Relaxed structures from a DFT study of La in place of Hf at the 180° domain wall on (010) in polar orthorhombic (Pca21) HfO2

They can include metastable forms and reference structures, such as a clean host or a free molecule. Learned potentials proposed many of the starting structures, and made any amorphous part.

The defect with the wall at one place (Hf143LaO288, charge -1), relaxed in r2SCAN+rVV10:
432
Lattice="10.0866 5.2312 0 0 10.4624 0 -0.0006 0.0002 45.3435" pbc="T T T"
O 1.21 1.07 0.005
O 1.214 3.769 0.015
O 6.257 3.769 0.015
O 3.734 4.086 0.004
O 1.21 6.301 0.005
O 6.253 6.301 0.005
O 3.729 6.786 0.01
O 8.772 6.786 0.01
O 1.214 9 0.015
O 6.257 9.001 0.015
O 3.734 9.317 0.004
O 8.778 9.317 0.005
O 6.253 11.532 0.005
O 3.729 12.017 0.01
O 8.773 12.017 0.01
O 8.778 14.549 0.005
Hf 0.029 2.525 1.222
Hf 2.546 5.322 1.22
Hf 7.59 5.322 1.22
Hf 0.029 7.756 1.222
Hf 5.073 7.756 1.222
Hf 2.546 10.553 1.22
Hf 7.59 10.553 1.22
Hf 5.073 12.988 1.222
O 1.752 1.886 2.241
O 4.275 5.952 2.239
O 9.319 5.952 2.239
O 1.752 7.118 2.241
O 6.795 7.118 2.241
O 4.275 11.183 2.239
O 9.319 11.183 2.239
O 6.795 12.349 2.241
O 4.2 3.37 2.832
O 1.679 4.468 2.832
O 6.722 4.468 2.832
O 4.2 8.602 2.832
O 9.243 8.602 2.832
O 1.679 9.7 2.832
O 6.722 9.699 2.832
O 9.243 13.833 2.832
Hf 2.47 2.763 3.889
Hf 4.991 5.075 3.887
Hf 2.47 7.994 3.889
Hf 7.514 7.994 3.889
Hf 4.991 10.307 3.887
Hf 10.035 10.307 3.887
Hf 7.514 13.225 3.889
Hf 10.035 15.538 3.887
O 1.227 1.195 4.869
O 1.227 6.426 4.869
O 6.27 6.426 4.869
O 3.748 6.641 4.869
O 8.791 6.641 4.869
O 6.27 11.657 4.869
O 3.748 11.872 4.869
O 8.791 11.872 4.869
O 1.222 3.82 5.244
O 6.266 3.82 5.244
O 3.744 4.015 5.244
O 1.222 9.051 5.244
O 6.266 9.051 5.244
O 3.744 9.246 5.244
O 8.788 9.246 5.244
O 8.788 14.478 5.244
Hf 2.486 5.389 6.233
Hf 7.529 5.388 6.233
Hf 5.008 7.676 6.232
Hf 10.051 7.676 6.232
Hf 2.486 10.62 6.233
Hf 7.529 10.62 6.233
Hf 5.008 12.907 6.232
Hf 10.051 12.907 6.232
O 1.789 1.918 7.209
O 4.311 5.914 7.209
O 9.354 5.913 7.209
O 1.789 7.149 7.21
O 6.832 7.149 7.209
O 4.311 11.145 7.209
O 9.354 11.145 7.209
O 6.832 12.38 7.209
O 4.301 3.301 7.921
O 1.78 4.529 7.921
O 6.823 4.529 7.921
O 4.3 8.532 7.921
O 9.344 8.532 7.92
O 1.78 9.76 7.921
O 6.822 9.76 7.921
O 9.344 13.763 7.921
Hf 2.476 2.774 8.914
Hf 4.997 5.053 8.913
Hf 2.476 8.006 8.914
Hf 7.519 8.006 8.914
Hf 4.997 10.284 8.913
Hf 10.04 10.285 8.913
Hf 7.519 13.236 8.914
Hf 10.04 15.516 8.913
O 1.221 1.212 9.867
O 1.221 6.444 9.868
O 6.263 6.443 9.868
O 3.742 6.614 9.869
O 8.785 6.614 9.867
O 6.263 11.674 9.868
O 3.742 11.845 9.869
O 8.785 11.845 9.867
O 1.214 3.83 10.273
O 6.257 3.829 10.272
O 3.736 3.996 10.274
O 1.214 9.061 10.273
O 6.257 9.06 10.273
O 3.736 9.227 10.274
O 8.779 9.227 10.271
O 8.78 14.458 10.272
Hf 2.478 5.39 11.246
Hf 7.521 5.389 11.245
Hf 4.999 7.665 11.246
Hf 10.043 7.665 11.243
Hf 2.477 10.622 11.246
Hf 7.521 10.62 11.245
Hf 5 12.896 11.245
Hf 10.043 12.896 11.244
O 1.791 1.919 12.214
O 4.313 5.904 12.215
O 9.358 5.903 12.211
O 1.791 7.149 12.216
O 6.834 7.149 12.213
O 4.312 11.136 12.216
O 9.356 11.136 12.213
O 6.835 12.38 12.211
O 4.308 3.29 12.939
O 1.786 4.528 12.937
O 6.828 4.529 12.936
O 4.306 8.522 12.94
O 9.348 8.524 12.933
O 1.787 9.76 12.938
O 6.825 9.76 12.936
O 9.351 13.755 12.935
Hf 2.475 2.771 13.93
Hf 4.996 5.048 13.929
Hf 2.474 8.003 13.93
Hf 7.515 8.003 13.928
Hf 4.993 10.278 13.93
Hf 10.039 10.278 13.926
Hf 7.518 13.233 13.926
Hf 10.039 15.513 13.928
O 1.222 1.212 14.874
O 1.219 6.441 14.878
O 6.261 6.439 14.879
O 3.74 6.609 14.88
O 8.781 6.61 14.867
O 6.262 11.67 14.874
O 3.74 11.838 14.883
O 8.784 11.838 14.876
O 1.21 3.826 15.283
O 6.253 3.824 15.281
O 3.732 3.993 15.285
O 1.211 9.061 15.287
O 6.252 9.057 15.285
O 3.732 9.222 15.291
O 8.774 9.224 15.276
O 8.774 14.45 15.274
Hf 2.471 5.387 16.26
Hf 7.524 5.38 16.259
Hf 4.994 7.661 16.26
Hf 10.037 7.658 16.256
Hf 2.47 10.618 16.267
Hf 7.519 10.617 16.255
Hf 4.997 12.892 16.259
Hf 10.04 12.894 16.257
O 1.78 1.913 17.231
O 4.297 5.907 17.234
O 9.379 5.882 17.189
O 1.785 7.146 17.233
O 6.828 7.141 17.218
O 4.302 11.137 17.239
O 9.348 11.14 17.229
O 6.826 12.375 17.218
O 4.297 3.291 17.944
O 1.778 4.522 17.944
O 6.817 4.525 17.943
O 9.331 8.542 17.924
O 6.814 9.768 17.945
O 9.344 13.755 17.932
O 4.312 8.516 17.96
O 1.798 9.758 17.963
Hf 2.479 2.764 18.942
Hf 4.987 5.045 18.941
Hf 7.501 8.002 18.926
Hf 4.998 10.28 18.949
Hf 10.038 10.274 18.938
Hf 7.521 13.216 18.936
Hf 10.035 15.515 18.944
Hf 2.477 7.99 18.954
O 8.767 6.615 19.753
O 1.221 1.216 19.92
O 1.224 6.42 19.903
O 6.24 6.437 19.908
O 3.737 6.61 19.932
O 6.267 11.657 19.912
O 3.747 11.846 19.916
O 8.78 11.822 19.903
O 1.22 3.805 20.284
O 6.243 3.789 20.272
O 3.735 4.003 20.297
O 1.203 9.036 20.298
O 6.257 9.042 20.31
O 3.744 9.219 20.31
O 8.774 9.21 20.297
O 8.757 14.441 20.251
Hf 7.482 5.355 21.24
Hf 10.005 7.67 21.241
Hf 2.458 5.364 21.285
Hf 5.003 7.669 21.312
Hf 2.494 10.599 21.279
Hf 7.506 10.591 21.296
Hf 5 12.897 21.3
Hf 10.024 12.882 21.282
O 9.232 5.941 22.009
O 6.754 7.061 22.337
O 9.283 11.099 22.281
O 4.26 11.162 22.3
O 6.725 12.283 22.348
O 1.646 1.765 22.426
O 4.185 5.965 22.356
O 1.668 7.035 22.35
O 4.271 3.309 22.937
O 1.752 4.448 22.914
O 6.799 4.483 22.923
O 2.006 9.593 22.889
O 9.244 13.665 22.894
O 9.354 8.418 22.998
O 4.411 8.49 23.022
O 6.851 9.715 22.969
La 0.077 0.065 23.92
Hf 2.546 2.727 24.001
Hf 0.045 5.126 23.96
Hf 5.095 5.119 23.956
Hf 2.584 7.906 23.962
Hf 7.568 7.932 24.001
Hf 5.094 10.369 23.971
Hf 7.583 13.143 23.998
O 1.232 6.386 25.137
O 6.258 6.38 25.142
O 3.818 11.919 25.119
O 6.224 3.69 25.186
O 1.219 3.771 25.183
O 3.733 4.165 25.176
O 6.287 8.935 25.23
O 3.786 9.392 25.209
O 8.793 9.392 25.183
O 6.306 11.61 25.182
O 8.809 11.904 25.204
O 8.707 14.54 25.239
O 3.74 6.688 25.268
O 1.326 8.884 25.265
O 8.706 6.759 25.375
O 1.341 1.356 25.464
Hf 4.909 2.714 26.41
Hf 2.422 5.188 26.388
Hf 7.455 5.152 26.416
Hf 4.934 7.959 26.416
Hf 10.015 7.991 26.442
Hf 2.444 10.362 26.432
Hf 7.479 10.381 26.412
Hf 9.968 13.197 26.39
O 3.179 3.351 27.418
O 5.702 4.528 27.425
O 0.693 4.559 27.438
O 0.686 9.794 27.438
O 5.735 9.775 27.444
O 3.249 8.599 27.483
O 8.262 8.626 27.477
O 8.273 13.841 27.495
O 0.756 7.128 28.027
O 5.802 7.111 28.033
O 3.27 11.255 28.043
O 8.314 11.252 28.044
O 5.787 12.355 28.04
O 0.672 1.939 28.145
O 3.26 6 28.053
O 8.271 5.982 28.086
Hf 2.47 2.494 29.086
Hf 5.006 5.407 29.075
Hf 10.035 5.409 29.088
Hf 2.48 7.712 29.09
Hf 7.537 7.715 29.082
Hf 5.007 10.636 29.082
Hf 10.044 10.646 29.079
Hf 7.524 12.951 29.092
O 6.251 3.846 30.078
O 1.216 3.856 30.088
O 3.732 4.049 30.071
O 1.21 9.074 30.08
O 6.258 9.072 30.079
O 3.736 9.285 30.088
O 8.784 9.289 30.093
O 8.776 14.515 30.107
O 1.205 1.232 30.479
O 1.198 6.468 30.456
O 6.239 6.466 30.459
O 3.722 6.657 30.459
O 8.764 6.661 30.478
O 6.241 11.692 30.459
O 3.72 11.893 30.454
O 8.766 11.892 30.462
Hf 4.986 2.8 31.425
Hf 2.468 5.091 31.425
Hf 7.506 5.095 31.432
Hf 4.992 8.033 31.427
Hf 10.036 8.035 31.427
Hf 2.469 10.322 31.428
Hf 7.512 10.319 31.43
Hf 10.03 13.269 31.432
O 3.164 3.33 32.42
O 0.65 4.561 32.429
O 5.681 4.558 32.423
O 3.168 8.559 32.426
O 8.211 8.564 32.43
O 0.649 9.788 32.431
O 5.689 9.788 32.425
O 8.206 13.794 32.432
O 0.637 1.949 33.143
O 3.163 5.942 33.138
O 8.204 5.94 33.144
O 0.641 7.177 33.139
O 5.687 7.176 33.137
O 3.165 11.175 33.137
O 8.208 11.174 33.138
O 5.685 12.408 33.135
Hf 2.468 2.468 34.107
Hf 4.99 5.421 34.109
Hf 10.033 5.42 34.111
Hf 2.468 7.699 34.108
Hf 7.513 7.699 34.11
Hf 4.991 10.651 34.109
Hf 10.034 10.651 34.11
Hf 7.512 12.929 34.111
O 1.211 3.858 35.089
O 6.253 3.858 35.086
O 3.732 4.027 35.085
O 1.211 9.089 35.089
O 6.254 9.089 35.087
O 3.733 9.259 35.087
O 8.776 9.259 35.089
O 8.776 14.49 35.09
O 1.204 1.24 35.49
O 1.202 6.471 35.49
O 6.245 6.472 35.49
O 3.724 6.645 35.489
O 8.767 6.645 35.492
O 6.245 11.702 35.489
O 3.723 11.877 35.487
O 8.767 11.876 35.491
Hf 4.991 2.801 36.442
Hf 2.47 5.082 36.441
Hf 7.512 5.082 36.442
Hf 4.991 8.033 36.442
Hf 10.035 8.033 36.443
Hf 2.47 10.313 36.442
Hf 7.513 10.313 36.442
Hf 10.035 13.264 36.443
O 3.167 3.328 37.438
O 0.647 4.553 37.44
O 5.689 4.553 37.439
O 3.167 8.559 37.439
O 8.211 8.56 37.44
O 0.647 9.785 37.44
O 5.689 9.784 37.439
O 8.21 13.791 37.44
O 3.156 5.938 38.15
O 5.677 7.173 38.15
O 3.156 11.169 38.149
O 5.677 12.405 38.149
O 0.634 1.942 38.15
O 8.199 5.938 38.151
O 0.633 7.174 38.151
O 8.199 11.169 38.15
Hf 2.458 2.467 39.123
Hf 4.979 5.411 39.123
Hf 10.023 5.411 39.124
Hf 2.458 7.698 39.123
Hf 7.502 7.698 39.123
Hf 4.979 10.643 39.123
Hf 10.023 10.643 39.124
Hf 7.502 12.929 39.123
O 1.201 3.84 40.117
O 6.244 3.84 40.116
O 3.723 4.036 40.116
O 1.201 9.071 40.117
O 6.244 9.071 40.117
O 3.723 9.267 40.116
O 8.766 9.267 40.117
O 8.766 14.498 40.117
O 1.195 1.214 40.491
O 1.195 6.445 40.491
O 6.238 6.445 40.491
O 3.716 6.662 40.49
O 8.759 6.662 40.491
O 6.238 11.676 40.49
O 3.716 11.893 40.49
O 8.759 11.893 40.491
Hf 4.996 2.78 41.469
Hf 2.474 5.093 41.467
Hf 7.517 5.093 41.467
Hf 4.996 8.011 41.469
Hf 10.039 8.011 41.469
Hf 2.474 10.325 41.467
Hf 7.517 10.325 41.467
Hf 10.039 13.242 41.469
O 3.269 3.391 42.531
O 0.749 4.482 42.531
O 5.792 4.482 42.53
O 3.269 8.622 42.531
O 8.313 8.622 42.531
O 0.749 9.713 42.531
O 5.792 9.713 42.53
O 8.313 13.853 42.531
O 0.668 1.902 43.12
O 3.191 5.971 43.117
O 8.234 5.971 43.117
O 0.668 7.134 43.12
O 5.711 7.134 43.12
O 3.191 11.202 43.117
O 8.234 11.202 43.117
O 5.711 12.365 43.12
Hf 2.395 2.534 44.135
Hf 4.912 5.33 44.133
Hf 9.955 5.33 44.133
Hf 2.395 7.766 44.135
Hf 7.438 7.766 44.135
Hf 4.912 10.562 44.133
Hf 9.955 10.561 44.133
Hf 7.438 12.997 44.135

The defect with the wall at one place (Hf143LaO288, charge -1), relaxed in r2SCAN+rVV10:
432
Lattice="10.0866 5.2312 0 0 10.4624 0 -0.0006 0.0002 45.3435" pbc="T T T"
O 1.21 1.069 0.008
O 1.218 3.768 0.012
O 6.262 3.768 0.011
O 3.74 4.085 0.011
O 1.21 6.3 0.008
O 6.253 6.3 0.007
O 3.732 6.785 0.008
O 8.775 6.784 0.008
O 1.218 8.999 0.012
O 6.262 8.999 0.012
O 3.74 9.316 0.011
O 8.783 9.316 0.011
O 6.253 11.531 0.007
O 3.732 12.016 0.008
O 8.775 12.016 0.008
O 8.783 14.547 0.011
Hf 0.029 2.528 1.22
Hf 2.55 5.324 1.22
Hf 7.593 5.324 1.22
Hf 0.029 7.759 1.22
Hf 5.072 7.759 1.22
Hf 2.55 10.555 1.22
Hf 7.593 10.555 1.22
Hf 5.072 12.991 1.22
O 1.754 1.893 2.24
O 4.275 5.959 2.24
O 9.319 5.959 2.24
O 1.754 7.124 2.24
O 6.797 7.124 2.24
O 4.275 11.19 2.24
O 9.319 11.19 2.24
O 6.797 12.355 2.24
O 4.202 3.376 2.833
O 1.68 4.476 2.833
O 6.723 4.475 2.832
O 4.202 8.607 2.833
O 9.245 8.608 2.832
O 1.68 9.707 2.833
O 6.723 9.707 2.832
O 9.245 13.839 2.832
Hf 2.47 2.77 3.887
Hf 4.992 5.082 3.887
Hf 2.47 8.001 3.887
Hf 7.514 8.001 3.887
Hf 4.992 10.313 3.887
Hf 10.035 10.313 3.886
Hf 7.513 13.232 3.887
Hf 10.035 15.545 3.886
O 1.225 1.203 4.869
O 1.225 6.435 4.869
O 6.268 6.434 4.869
O 3.747 6.648 4.869
O 8.79 6.648 4.869
O 6.268 11.666 4.869
O 3.747 11.879 4.869
O 8.79 11.879 4.869
O 1.223 3.828 5.244
O 6.266 3.828 5.244
O 3.744 4.023 5.245
O 1.223 9.059 5.244
O 6.266 9.059 5.244
O 3.745 9.255 5.245
O 8.788 9.255 5.244
O 8.788 14.486 5.244
Hf 2.485 5.398 6.231
Hf 7.528 5.398 6.231
Hf 5.006 7.685 6.231
Hf 10.05 7.685 6.231
Hf 2.484 10.629 6.231
Hf 7.528 10.629 6.231
Hf 5.006 12.916 6.231
Hf 10.05 12.916 6.231
O 1.787 1.927 7.209
O 4.309 5.924 7.209
O 9.352 5.924 7.209
O 1.787 7.159 7.209
O 6.831 7.158 7.209
O 4.309 11.155 7.209
O 9.352 11.155 7.209
O 6.831 12.39 7.209
O 4.299 3.311 7.922
O 1.778 4.54 7.921
O 6.82 4.54 7.921
O 4.299 8.542 7.922
O 9.342 8.542 7.921
O 1.777 9.771 7.922
O 6.82 9.771 7.921
O 9.342 13.774 7.921
Hf 2.473 2.786 8.912
Hf 4.994 5.064 8.912
Hf 2.472 8.017 8.912
Hf 7.516 8.017 8.912
Hf 4.994 10.295 8.912
Hf 10.037 10.296 8.912
Hf 7.516 13.248 8.912
Hf 10.037 15.527 8.912
O 1.216 1.225 9.867
O 1.216 6.456 9.868
O 6.259 6.456 9.868
O 3.737 6.626 9.869
O 8.78 6.625 9.867
O 6.259 11.687 9.868
O 3.737 11.857 9.869
O 8.781 11.857 9.867
O 1.211 3.842 10.273
O 6.254 3.842 10.273
O 3.733 4.008 10.274
O 1.211 9.074 10.274
O 6.254 9.073 10.272
O 3.733 9.24 10.274
O 8.776 9.24 10.272
O 8.776 14.47 10.272
Hf 2.473 5.404 11.244
Hf 7.517 5.403 11.242
Hf 4.995 7.678 11.244
Hf 10.038 7.678 11.242
Hf 2.473 10.635 11.244
Hf 7.516 10.634 11.243
Hf 4.995 12.909 11.244
Hf 10.038 12.91 11.242
O 1.787 1.933 12.213
O 4.308 5.918 12.214
O 9.353 5.917 12.21
O 1.786 7.163 12.215
O 6.83 7.163 12.211
O 4.307 11.15 12.215
O 9.351 11.149 12.212
O 6.831 12.395 12.21
O 4.303 3.304 12.939
O 1.781 4.544 12.938
O 6.823 4.544 12.936
O 4.301 8.536 12.94
O 9.343 8.538 12.934
O 1.781 9.775 12.939
O 6.819 9.776 12.935
O 9.346 13.769 12.935
Hf 2.467 2.787 13.928
Hf 4.988 5.062 13.928
Hf 2.466 8.02 13.928
Hf 7.507 8.019 13.925
Hf 4.985 10.293 13.928
Hf 10.032 10.293 13.925
Hf 7.51 13.25 13.925
Hf 10.032 15.527 13.927
O 1.213 1.228 14.872
O 1.211 6.46 14.876
O 6.252 6.457 14.874
O 3.731 6.623 14.877
O 8.773 6.624 14.866
O 6.253 11.688 14.872
O 3.732 11.853 14.882
O 8.775 11.854 14.873
O 1.202 3.845 15.284
O 6.245 3.843 15.282
O 3.724 4.007 15.286
O 1.204 9.079 15.289
O 6.244 9.075 15.284
O 3.723 9.237 15.291
O 8.766 9.239 15.276
O 8.766 14.465 15.276
Hf 7.511 10.636 16.25
Hf 2.464 5.406 16.256
Hf 7.514 5.399 16.255
Hf 4.986 7.677 16.257
Hf 10.03 7.674 16.252
Hf 2.462 10.636 16.266
Hf 4.989 12.907 16.257
Hf 10.032 12.91 16.255
O 1.781 1.936 17.223
O 4.297 5.918 17.225
O 9.374 5.897 17.187
O 1.784 7.167 17.227
O 6.827 7.164 17.208
O 4.299 11.15 17.232
O 9.347 11.153 17.221
O 6.826 12.398 17.21
O 4.291 3.303 17.949
O 1.774 4.543 17.949
O 6.809 4.547 17.946
O 9.329 8.555 17.926
O 6.805 9.789 17.943
O 9.341 13.769 17.94
O 4.304 8.529 17.961
O 1.788 9.779 17.969
Hf 2.461 2.789 18.942
Hf 4.967 5.058 18.941
Hf 7.483 8.027 18.923
Hf 4.983 10.292 18.947
Hf 10.025 10.29 18.934
Hf 7.503 13.245 18.935
Hf 10.017 15.531 18.945
Hf 2.459 8.016 18.955
O 8.742 6.625 19.745
O 1.2 1.253 19.893
O 1.208 6.454 19.886
O 6.219 6.471 19.882
O 3.715 6.613 19.907
O 6.249 11.691 19.889
O 8.762 11.833 19.882
O 3.727 11.854 19.903
O 1.206 3.848 20.3
O 6.227 3.832 20.282
O 3.716 3.999 20.306
O 1.192 9.083 20.322
O 6.241 9.082 20.313
O 3.728 9.222 20.313
O 8.755 9.22 20.288
O 8.741 14.449 20.262
Hf 7.467 5.399 21.231
Hf 9.992 7.685 21.227
Hf 2.457 5.398 21.286
Hf 4.993 7.67 21.291
Hf 2.491 10.64 21.264
Hf 7.503 10.628 21.28
Hf 4.998 12.904 21.286
Hf 10.019 12.879 21.26
O 9.261 5.942 21.976
O 4.33 11.14 22.238
O 9.359 11.074 22.212
O 1.68 1.838 22.349
O 4.288 5.908 22.262
O 1.759 7.127 22.277
O 6.821 7.154 22.252
O 6.8 12.368 22.262
O 9.255 13.639 22.909
O 4.298 3.294 22.98
O 1.789 4.505 22.978
O 6.834 4.543 22.971
O 4.427 8.474 23.041
O 9.355 8.473 23.001
O 2.074 9.691 22.956
O 6.856 9.786 22.998
La 10.082 15.644 23.889
Hf 2.482 2.78 24.001
Hf 5.005 5.057 23.971
Hf 2.527 7.981 23.982
Hf 7.508 8.025 23.977
Hf 5.008 10.293 23.966
Hf 10.047 10.292 23.959
Hf 7.523 13.226 23.977
O 8.801 11.841 24.938
O 3.795 11.851 24.949
O 1.226 6.433 24.962
O 6.259 6.437 24.957
O 3.757 6.608 24.985
O 6.284 11.664 24.971
O 1.345 1.343 25.15
O 8.715 6.764 25.126
O 6.231 3.826 25.313
O 1.217 3.855 25.347
O 3.732 4.016 25.34
O 8.804 9.299 25.332
O 1.323 8.989 25.411
O 6.287 9.048 25.358
O 3.792 9.254 25.353
O 8.718 14.387 25.448
Hf 2.459 5.383 26.329
Hf 7.52 5.386 26.327
Hf 5.001 7.689 26.331
Hf 7.526 10.613 26.322
Hf 5.009 12.927 26.318
Hf 10.035 12.929 26.309
Hf 10.055 7.735 26.383
Hf 2.514 10.594 26.363
O 4.176 5.995 27.41
O 9.206 6.004 27.441
O 1.658 7.04 27.43
O 6.674 7.061 27.435
O 4.204 11.241 27.41
O 9.221 11.248 27.409
O 6.724 12.323 27.391
O 1.596 1.772 27.561
O 4.274 3.346 27.971
O 1.734 4.465 27.964
O 6.807 4.488 27.972
O 4.28 8.575 27.981
O 9.296 8.609 28
O 1.798 9.71 28.011
O 6.798 9.735 27.982
O 9.386 13.805 28.015
Hf 2.578 2.708 29.017
Hf 5.106 5.14 28.981
Hf 0.046 5.157 28.997
Hf 2.566 7.922 28.998
Hf 7.603 7.934 29
Hf 0.09 10.394 28.986
Hf 5.095 10.369 29.003
Hf 7.649 13.181 28.971
O 1.247 3.692 30.228
O 6.31 3.68 30.216
O 3.785 4.172 30.225
O 1.213 6.378 30.241
O 6.249 6.377 30.236
O 3.73 6.698 30.249
O 1.26 8.912 30.242
O 6.289 8.914 30.229
O 3.775 9.39 30.231
O 8.813 9.413 30.236
O 6.25 11.607 30.241
O 3.733 11.925 30.242
O 8.776 11.944 30.24
O 8.83 14.653 30.222
O 1.196 1.149 30.309
O 8.762 6.724 30.254
Hf 4.959 2.709 31.419
Hf 2.429 5.144 31.428
Hf 7.473 5.15 31.42
Hf 4.941 7.935 31.429
Hf 9.988 7.944 31.433
Hf 2.427 10.365 31.438
Hf 7.462 10.379 31.432
Hf 9.985 13.18 31.429
O 3.222 3.337 32.455
O 0.705 4.51 32.467
O 5.742 4.507 32.456
O 3.224 8.57 32.471
O 8.259 8.582 32.469
O 0.702 9.735 32.478
O 5.737 9.739 32.464
O 8.26 13.811 32.458
O 0.738 1.878 33.081
O 3.273 5.984 33.063
O 8.316 5.986 33.062
O 0.751 7.098 33.06
O 5.798 7.094 33.059
O 3.267 11.214 33.071
O 8.319 11.223 33.059
O 5.797 12.326 33.055
Hf 2.488 2.471 34.094
Hf 5.013 5.383 34.092
Hf 10.055 5.389 34.101
Hf 2.486 7.698 34.101
Hf 7.534 7.699 34.097
Hf 5.009 10.616 34.098
Hf 10.055 10.617 34.096
Hf 7.534 12.933 34.094
O 1.22 3.822 35.1
O 6.261 3.82 35.094
O 3.741 4.033 35.094
O 1.219 9.051 35.103
O 6.262 9.051 35.096
O 3.74 9.264 35.099
O 8.784 9.266 35.098
O 8.782 14.496 35.096
O 1.209 1.212 35.476
O 1.207 6.441 35.47
O 6.25 6.441 35.468
O 3.73 6.642 35.469
O 8.772 6.644 35.474
O 6.252 11.674 35.466
O 3.73 11.876 35.47
O 8.772 11.876 35.468
Hf 4.997 2.781 36.441
Hf 2.476 5.073 36.442
Hf 7.517 5.074 36.442
Hf 4.997 8.011 36.442
Hf 10.041 8.013 36.443
Hf 2.475 10.305 36.444
Hf 7.518 10.305 36.442
Hf 10.038 13.243 36.444
O 3.184 3.319 37.444
O 0.663 4.535 37.446
O 5.704 4.535 37.443
O 3.184 8.55 37.445
O 8.226 8.552 37.445
O 0.661 9.766 37.446
O 5.705 9.767 37.443
O 8.225 13.782 37.444
O 0.652 1.925 38.145
O 3.175 5.931 38.143
O 8.217 5.931 38.144
O 0.653 7.155 38.144
O 5.697 7.154 38.142
O 3.174 11.162 38.144
O 8.219 11.163 38.142
O 5.697 12.385 38.141
Hf 2.468 2.458 39.121
Hf 4.989 5.397 39.12
Hf 10.033 5.398 39.122
Hf 2.468 7.688 39.121
Hf 7.511 7.688 39.121
Hf 4.989 10.628 39.12
Hf 10.033 10.628 39.121
Hf 7.511 12.919 39.121
O 1.21 3.827 40.119
O 6.252 3.827 40.118
O 3.731 4.028 40.118
O 1.21 9.058 40.119
O 6.253 9.058 40.118
O 3.731 9.259 40.119
O 8.774 9.259 40.118
O 8.774 14.49 40.118
O 1.202 1.202 40.49
O 1.201 6.433 40.489
O 6.245 6.433 40.489
O 3.723 6.653 40.489
O 8.766 6.653 40.489
O 6.245 11.664 40.488
O 3.723 11.884 40.489
O 8.766 11.884 40.489
Hf 5.003 2.77 41.467
Hf 2.481 5.085 41.467
Hf 7.524 5.085 41.467
Hf 5.003 8.001 41.467
Hf 10.046 8.001 41.468
Hf 2.481 10.316 41.467
Hf 7.524 10.316 41.467
Hf 10.046 13.232 41.467
O 3.279 3.384 42.533
O 0.758 4.471 42.533
O 5.801 4.471 42.533
O 3.279 8.615 42.533
O 8.322 8.615 42.533
O 0.758 9.702 42.533
O 5.801 9.702 42.533
O 8.322 13.846 42.533
O 0.674 1.891 43.118
O 3.196 5.963 43.117
O 8.239 5.963 43.117
O 0.674 7.123 43.118
O 5.718 7.122 43.117
O 3.196 11.194 43.117
O 8.239 11.194 43.117
O 5.718 12.354 43.117
Hf 2.396 2.53 44.133
Hf 4.917 5.324 44.132
Hf 9.961 5.324 44.133
Hf 2.396 7.761 44.133
Hf 7.439 7.761 44.133
Hf 4.917 10.555 44.132
Hf 9.961 10.556 44.133
Hf 7.439 12.992 44.133
